Relaxed structures from a DFT study of the step SiCl2(g) → SiCl2* (at the two atoms of one dimer (bare Ge and bare Ge)) on otherwise H-covered Si(001)-2×1

They can include metastable forms, forms that only their symmetry keeps from distorting, and reference structures, such as a clean host or a free molecule. Many lattices were held, and may come from another functional. Learned potentials proposed many of the starting structures, and made any amorphous part.

A slab (2 Cl, 2 Ge, 46 H and 111 Si atoms), relaxed in r2SCAN+rVV10 with the first 64 atoms held:
161
Lattice="15.3748 0 0 0 15.3748 0 0 0 22" pbc="T T F"
H 1.922 0.789 4.75
H 5.766 0.789 4.75
H 9.609 0.789 4.75
H 13.453 0.789 4.75
H 1.922 3.055 4.75
H 5.766 3.055 4.75
H 9.609 3.055 4.75
H 13.453 3.055 4.75
H 1.922 4.633 4.75
H 5.766 4.633 4.75
H 9.609 4.633 4.75
H 13.453 4.633 4.75
H 1.922 6.899 4.75
H 5.766 6.899 4.75
H 9.609 6.899 4.75
H 13.453 6.899 4.75
H 1.922 8.476 4.75
H 5.766 8.476 4.75
H 9.609 8.476 4.75
H 13.453 8.476 4.75
H 1.922 10.742 4.75
H 5.766 10.742 4.75
H 9.609 10.742 4.75
H 13.453 10.742 4.75
H 1.922 12.32 4.75
H 5.766 12.32 4.75
H 9.609 12.32 4.75
H 13.453 12.32 4.75
H 1.922 14.586 4.75
H 5.766 14.586 4.75
H 9.609 14.586 4.75
H 13.453 14.586 4.75
Si 1.922 1.922 5.718
Si 5.766 1.922 5.718
Si 9.609 1.922 5.718
Si 13.453 1.922 5.718
Si 1.922 5.766 5.718
Si 5.766 5.766 5.718
Si 9.609 5.766 5.718
Si 13.453 5.766 5.718
Si 1.922 9.609 5.718
Si 5.766 9.609 5.718
Si 9.609 9.609 5.718
Si 13.453 9.609 5.718
Si 1.922 13.453 5.718
Si 5.766 13.453 5.718
Si 9.609 13.453 5.718
Si 13.453 13.453 5.718
Si 0 1.922 7.077
Si 3.844 1.922 7.077
Si 7.687 1.922 7.077
Si 11.531 1.922 7.077
Si 0 5.766 7.077
Si 3.844 5.766 7.077
Si 7.687 5.766 7.077
Si 11.531 5.766 7.077
Si 0 9.609 7.077
Si 3.844 9.609 7.077
Si 7.687 9.609 7.077
Si 11.531 9.609 7.077
Si 0 13.453 7.077
Si 3.844 13.453 7.077
Si 7.687 13.453 7.077
Si 11.531 13.453 7.077
Si 3.875 0 8.432
Si 7.653 0 8.431
Si 11.565 0 8.431
Si 15.343 0 8.432
Si 3.874 3.843 8.431
Si 7.653 3.843 8.43
Si 11.565 3.843 8.43
Si 15.344 3.843 8.431
Si 3.88 7.687 8.438
Si 7.661 7.687 8.442
Si 11.557 7.687 8.442
Si 15.338 7.687 8.438
Si 3.874 11.532 8.431
Si 7.653 11.532 8.43
Si 11.565 11.532 8.43
Si 15.344 11.532 8.431
Si 1.922 0 9.706
Si 9.609 0 9.699
Si 1.922 3.844 9.707
Si 9.609 3.842 9.699
Si 1.922 7.687 9.708
Si 9.609 7.687 9.734
Si 1.922 11.531 9.707
Si 9.609 11.533 9.699
Si 5.764 0 9.872
Si 13.455 0 9.872
Si 5.763 3.84 9.868
Si 13.456 3.84 9.868
Si 5.772 7.687 9.884
Si 13.446 7.687 9.884
Si 5.763 11.535 9.868
Si 13.456 11.535 9.868
Si 1.922 1.922 11.021
Si 9.609 1.92 11.01
Si 1.922 5.765 11.022
Si 9.609 5.752 11.036
Si 1.922 9.61 11.022
Si 9.609 9.623 11.036
Si 1.922 13.453 11.021
Si 9.609 13.454 11.01
Si 5.763 1.92 11.272
Si 13.455 1.92 11.272
Si 5.761 5.754 11.276
Si 13.458 5.754 11.276
Si 5.761 9.621 11.276
Si 13.458 9.621 11.276
Si 5.763 13.454 11.273
Si 13.455 13.454 11.273
Si 0.11 1.922 12.514
Si 3.734 1.922 12.514
Si 7.799 1.912 12.501
Si 11.42 1.912 12.501
Si 7.791 5.7 12.516
Si 11.427 5.7 12.516
Si 0.111 5.763 12.517
Si 3.732 5.764 12.517
Si 0.111 9.611 12.517
Si 3.732 9.611 12.517
Si 7.791 9.675 12.516
Si 11.428 9.675 12.516
Si 0.11 13.453 12.514
Si 3.734 13.453 12.514
Si 7.799 13.463 12.501
Si 11.42 13.463 12.501
Si 0.718 0 13.731
Si 3.126 0 13.731
Si 8.406 0 13.723
Si 10.812 0 13.723
Si 0.718 3.841 13.734
Si 3.125 3.841 13.734
Si 0.717 7.687 13.733
Si 3.126 7.687 13.733
Ge 8.26 7.687 13.731
Ge 10.959 7.687 13.731
Si 0.718 11.533 13.734
Si 3.125 11.533 13.734
Si 8.405 3.802 13.756
Si 10.813 3.802 13.756
Si 8.405 11.573 13.756
Si 10.813 11.573 13.756
H 0.183 0 15.125
H 3.66 0 15.125
H 7.867 0 15.114
H 11.352 0 15.114
H 0.182 3.84 15.127
H 3.661 3.841 15.127
H 7.845 3.783 15.137
H 11.373 3.784 15.137
H 0.184 7.687 15.127
H 3.66 7.688 15.127
H 0.182 11.534 15.127
H 3.661 11.534 15.127
H 7.845 11.591 15.137
H 11.373 11.591 15.137
Si 9.609 7.687 15.639
Cl 9.609 6.013 16.82
Cl 9.609 9.36 16.821

A slab (2 Cl, 2 Ge, 46 H and 111 Si atoms), relaxed in rev-vdW-DF2 with the first 64 atoms held:
161
Lattice="15.3748 0 0 0 15.3748 0 0 0 22" pbc="T T F"
H 1.922 0.789 4.75
H 5.766 0.789 4.75
H 9.609 0.789 4.75
H 13.453 0.789 4.75
H 1.922 3.055 4.75
H 5.766 3.055 4.75
H 9.609 3.055 4.75
H 13.453 3.055 4.75
H 1.922 4.633 4.75
H 5.766 4.633 4.75
H 9.609 4.633 4.75
H 13.453 4.633 4.75
H 1.922 6.899 4.75
H 5.766 6.899 4.75
H 9.609 6.899 4.75
H 13.453 6.899 4.75
H 1.922 8.476 4.75
H 5.766 8.476 4.75
H 9.609 8.476 4.75
H 13.453 8.476 4.75
H 1.922 10.742 4.75
H 5.766 10.742 4.75
H 9.609 10.742 4.75
H 13.453 10.742 4.75
H 1.922 12.32 4.75
H 5.766 12.32 4.75
H 9.609 12.32 4.75
H 13.453 12.32 4.75
H 1.922 14.586 4.75
H 5.766 14.586 4.75
H 9.609 14.586 4.75
H 13.453 14.586 4.75
Si 1.922 1.922 5.718
Si 5.766 1.922 5.718
Si 9.609 1.922 5.718
Si 13.453 1.922 5.718
Si 1.922 5.766 5.718
Si 5.766 5.766 5.718
Si 9.609 5.766 5.718
Si 13.453 5.766 5.718
Si 1.922 9.609 5.718
Si 5.766 9.609 5.718
Si 9.609 9.609 5.718
Si 13.453 9.609 5.718
Si 1.922 13.453 5.718
Si 5.766 13.453 5.718
Si 9.609 13.453 5.718
Si 13.453 13.453 5.718
Si 0 1.922 7.077
Si 3.844 1.922 7.077
Si 7.687 1.922 7.077
Si 11.531 1.922 7.077
Si 0 5.766 7.077
Si 3.844 5.766 7.077
Si 7.687 5.766 7.077
Si 11.531 5.766 7.077
Si 0 9.609 7.077
Si 3.844 9.609 7.077
Si 7.687 9.609 7.077
Si 11.531 9.609 7.077
Si 0 13.453 7.077
Si 3.844 13.453 7.077
Si 7.687 13.453 7.077
Si 11.531 13.453 7.077
Si 3.874 0 8.443
Si 7.652 0 8.441
Si 11.566 0 8.441
Si 15.345 0 8.443
Si 3.873 3.843 8.441
Si 7.653 3.843 8.441
Si 11.566 3.843 8.441
Si 15.346 3.843 8.441
Si 3.88 7.687 8.45
Si 15.338 7.687 8.45
Si 3.873 11.532 8.441
Si 7.653 11.532 8.441
Si 11.566 11.531 8.441
Si 15.346 11.532 8.441
Si 7.662 7.687 8.454
Si 11.556 7.687 8.454
Si 1.922 0 9.729
Si 9.609 0 9.717
Si 1.922 3.844 9.73
Si 9.609 3.845 9.719
Si 1.922 7.687 9.731
Si 1.922 11.531 9.73
Si 9.609 11.53 9.72
Si 9.609 7.687 9.759
Si 5.762 0 9.889
Si 13.456 0 9.889
Si 5.762 3.839 9.885
Si 13.457 3.839 9.886
Si 5.773 7.687 9.904
Si 13.446 7.687 9.904
Si 5.762 11.536 9.885
Si 13.457 11.536 9.886
Si 9.609 1.921 11.038
Si 9.609 13.454 11.038
Si 1.922 1.922 11.055
Si 1.922 5.765 11.056
Si 9.609 5.753 11.074
Si 1.922 9.61 11.056
Si 9.609 9.621 11.074
Si 1.922 13.453 11.055
Si 5.762 1.92 11.298
Si 13.457 1.92 11.297
Si 5.76 5.752 11.303
Si 13.459 5.752 11.304
Si 5.76 9.623 11.304
Si 13.459 9.623 11.303
Si 5.762 13.454 11.297
Si 13.457 13.454 11.297
Si 7.796 1.912 12.537
Si 11.422 1.912 12.537
Si 7.796 13.463 12.537
Si 11.422 13.463 12.537
Si 0.107 1.922 12.555
Si 3.736 1.922 12.555
Si 7.787 5.696 12.558
Si 11.431 5.697 12.559
Si 0.109 5.763 12.559
Si 3.735 5.763 12.559
Si 0.109 9.612 12.559
Si 3.735 9.612 12.559
Si 7.787 9.678 12.559
Si 11.431 9.679 12.558
Si 0.107 13.453 12.555
Si 3.736 13.453 12.555
Si 0.713 0 13.785
Si 3.13 0 13.785
Si 8.402 0 13.77
Si 10.817 0 13.77
Si 0.713 3.841 13.789
Si 3.13 3.841 13.789
Si 8.401 3.797 13.808
Si 10.817 3.797 13.808
Si 0.712 7.687 13.787
Si 3.131 7.687 13.787
Ge 8.228 7.686 13.801
Ge 10.99 7.688 13.801
Si 0.713 11.534 13.789
Si 3.13 11.534 13.789
Si 8.401 11.578 13.809
Si 10.817 11.578 13.809
H 0.167 0 15.187
H 3.677 0 15.187
H 7.851 -0.001 15.171
H 11.367 0 15.171
H 0.166 3.839 15.19
H 3.678 3.84 15.19
H 7.83 3.777 15.198
H 11.389 3.777 15.198
H 0.168 7.687 15.19
H 3.676 7.688 15.19
H 0.166 11.535 15.19
H 3.678 11.536 15.19
H 7.829 11.598 15.198
H 11.389 11.598 15.198
Si 9.609 7.687 15.708
Cl 9.614 5.999 16.904
Cl 9.602 9.377 16.902

A slab (2 Cl, 2 Ge, 46 H and 111 Si atoms), relaxed in PBEsol with the first 64 atoms held:
161
Lattice="15.3748 0 0 0 15.3748 0 0 0 22" pbc="T T F"
H 1.922 0.789 4.75
H 5.766 0.789 4.75
H 9.609 0.789 4.75
H 13.453 0.789 4.75
H 1.922 3.055 4.75
H 5.766 3.055 4.75
H 9.609 3.055 4.75
H 13.453 3.055 4.75
H 1.922 4.633 4.75
H 5.766 4.633 4.75
H 9.609 4.633 4.75
H 13.453 4.633 4.75
H 1.922 6.899 4.75
H 5.766 6.899 4.75
H 9.609 6.899 4.75
H 13.453 6.899 4.75
H 1.922 8.476 4.75
H 5.766 8.476 4.75
H 9.609 8.476 4.75
H 13.453 8.476 4.75
H 1.922 10.742 4.75
H 5.766 10.742 4.75
H 9.609 10.742 4.75
H 13.453 10.742 4.75
H 1.922 12.32 4.75
H 5.766 12.32 4.75
H 9.609 12.32 4.75
H 13.453 12.32 4.75
H 1.922 14.586 4.75
H 5.766 14.586 4.75
H 9.609 14.586 4.75
H 13.453 14.586 4.75
Si 1.922 1.922 5.718
Si 5.766 1.922 5.718
Si 9.609 1.922 5.718
Si 13.453 1.922 5.718
Si 1.922 5.766 5.718
Si 5.766 5.766 5.718
Si 9.609 5.766 5.718
Si 13.453 5.766 5.718
Si 1.922 9.609 5.718
Si 5.766 9.609 5.718
Si 9.609 9.609 5.718
Si 13.453 9.609 5.718
Si 1.922 13.453 5.718
Si 5.766 13.453 5.718
Si 9.609 13.453 5.718
Si 13.453 13.453 5.718
Si 0 1.922 7.077
Si 3.844 1.922 7.077
Si 7.687 1.922 7.077
Si 11.531 1.922 7.077
Si 0 5.766 7.077
Si 3.844 5.766 7.077
Si 7.687 5.766 7.077
Si 11.531 5.766 7.077
Si 0 9.609 7.077
Si 3.844 9.609 7.077
Si 7.687 9.609 7.077
Si 11.531 9.609 7.077
Si 0 13.453 7.077
Si 3.844 13.453 7.077
Si 7.687 13.453 7.077
Si 11.531 13.453 7.077
Si 3.877 0 8.432
Si 7.651 0 8.431
Si 11.568 0 8.431
Si 15.341 0 8.432
Si 3.876 3.842 8.43
Si 7.651 3.843 8.43
Si 11.568 3.843 8.43
Si 15.343 3.842 8.43
Si 3.882 7.687 8.437
Si 7.659 7.687 8.441
Si 11.559 7.687 8.441
Si 15.337 7.687 8.437
Si 3.876 11.532 8.43
Si 7.651 11.532 8.43
Si 11.567 11.532 8.43
Si 15.343 11.532 8.43
Si 1.922 0 9.705
Si 9.609 0 9.697
Si 1.922 3.843 9.705
Si 9.609 3.843 9.697
Si 1.922 7.687 9.706
Si 9.609 7.687 9.731
Si 1.922 11.531 9.706
Si 9.609 11.532 9.697
Si 5.764 0 9.872
Si 13.455 0 9.872
Si 5.762 3.839 9.868
Si 13.456 3.839 9.868
Si 5.772 7.687 9.884
Si 13.447 7.687 9.884
Si 5.762 11.536 9.868
Si 13.456 11.536 9.868
Si 1.922 1.922 11.021
Si 9.609 1.921 11.009
Si 1.922 5.765 11.022
Si 9.609 5.754 11.037
Si 1.922 9.61 11.022
Si 9.609 9.621 11.037
Si 1.922 13.453 11.021
Si 9.609 13.454 11.009
Si 5.763 1.92 11.271
Si 13.456 1.921 11.271
Si 5.758 5.753 11.273
Si 13.46 5.753 11.273
Si 5.758 9.622 11.273
Si 13.46 9.622 11.273
Si 5.763 13.454 11.271
Si 13.456 13.454 11.271
Si 0.109 1.921 12.512
Si 3.735 1.921 12.512
Si 7.797 1.912 12.498
Si 11.421 1.912 12.498
Si 7.786 5.696 12.51
Si 11.432 5.696 12.51
Si 0.111 5.763 12.515
Si 3.733 5.763 12.515
Si 0.111 9.611 12.515
Si 3.733 9.611 12.515
Si 7.787 9.678 12.51
Si 11.432 9.679 12.51
Si 0.109 13.453 12.512
Si 3.735 13.453 12.512
Si 7.797 13.463 12.498
Si 11.421 13.463 12.498
Si 0.722 0 13.725
Si 3.122 0 13.725
Si 8.41 0 13.716
Si 10.808 0 13.716
Si 0.722 3.841 13.728
Si 3.121 3.841 13.728
Si 10.809 3.801 13.75
Si 0.721 7.687 13.726
Si 3.123 7.687 13.726
Ge 8.282 7.687 13.711
Ge 10.937 7.688 13.712
Si 0.722 11.534 13.728
Si 3.122 11.534 13.728
Si 8.41 11.573 13.75
Si 8.41 3.801 13.75
Si 10.809 11.573 13.75
H 0.189 -0.001 15.135
H 3.654 0 15.135
H 7.873 -0.001 15.123
H 11.346 0.001 15.123
H 0.188 3.84 15.137
H 3.655 3.841 15.137
H 7.854 3.79 15.149
H 11.364 3.79 15.148
H 0.19 7.687 15.136
H 3.654 7.687 15.136
H 0.188 11.534 15.137
H 3.655 11.534 15.137
H 7.854 11.584 15.148
H 11.364 11.585 15.149
Si 9.609 7.687 15.652
Cl 9.608 6.007 16.843
Cl 9.607 9.364 16.845
